Trigonal CsRbLiAlH6 from first principles

CsRbLiAlH6 was derived from Rb2LiAlH6 (P-3m1; itself a constructed crystal) by replacing 50% of the Rb by Cs in an ordered pattern.

Our DFT code relaxed the cell in r2SCAN, with our DFT code's soft PAW datasets, plane waves to 500 eV, Gaussian smearing of 0.02 eV. That geometry also served for the hybrid HSE06 (Quantum ESPRESSO) and mBJ+SOC (VASP). A copy was also relaxed with PBEsol (our DFT code).

Computing times, on virtual CPUs of a shared AMD EPYC server
Method | k-points | One run
r2SCAN (our DFT code) | 5×5×6 | 32 s on 1 CPU
PBEsol (our DFT code) | 5×5×6 | 18 s on 1 CPU
mBJ+SOC (VASP) | 5×5×6 | not given
TASK (VASP) | 5×5×6 | not given
PBE0 (VASP) | 3×3×3 | not given
HSE06 (Quantum ESPRESSO) | 3×3×3 | not given
One run is the wall time to compute the 10-atom cell from scratch, at fixed geometry with those k-points, plus any analysis of its bands, orbitals and charges, which differs between methods.

The crystal is trigonal (P3m1). Its primitive cell in fractional coordinates:
a, b, c = 6.039, 6.039, 4.907 Å; α, β, γ = 90°, 90°, 120°
H 0.134 0.866 0.7216
H 0.866 0.134 0.2859
H 0.134 0.2681 0.7216
H 0.866 0.732 0.2859
H 0.7319 0.866 0.7216
H 0.268 0.134 0.2859
Li 0 0 0.0035
Al 0 0 0.5042
Cs 0.3333 0.6667 0.237
Rb 0.6667 0.3333 0.7329

Band gap (eV): r2SCAN gives 3.16, HSE06 gives 3.64, PBEsol gives 2.49, mBJ+SOC gives 4.95
Formation energy (eV/atom): r2SCAN gives −0.369, PBEsol gives −0.317
Volume per atom (Å³): r2SCAN gives 15.50, PBEsol gives 14.89
Mean static permittivity: r2SCAN gives 7.5, PBEsol gives 8.0
Bulk modulus (GPa): PBEsol gives 20
Harmonic-mean electron mass (m_e): r2SCAN gives 0.448, PBEsol gives 0.439

In r2SCAN the gap is indirect; the valence edge is mainly H s. The cohesive energies that follow leave out zero-point motion and spin-orbit coupling. Auxiliary-field quantum Monte Carlo (AFQMC, in our DFT code with VASP) gives a cohesive energy of 2.46 ± 0.05 eV/atom at the r2SCAN geometry, while PBEsol gives 2.41, r2SCAN gives 2.43, Hartree-Fock gives 1.75 and the RPA on Hartree-Fock's orbitals gives 2.30.

At 0 K, r2SCAN finds no imaginary vibration at the zone centre. Its r2SCAN energy of mixing from Rb2LiAlH6 and Cs2LiAlH6 in the P-3m1 structure is +4 meV/atom.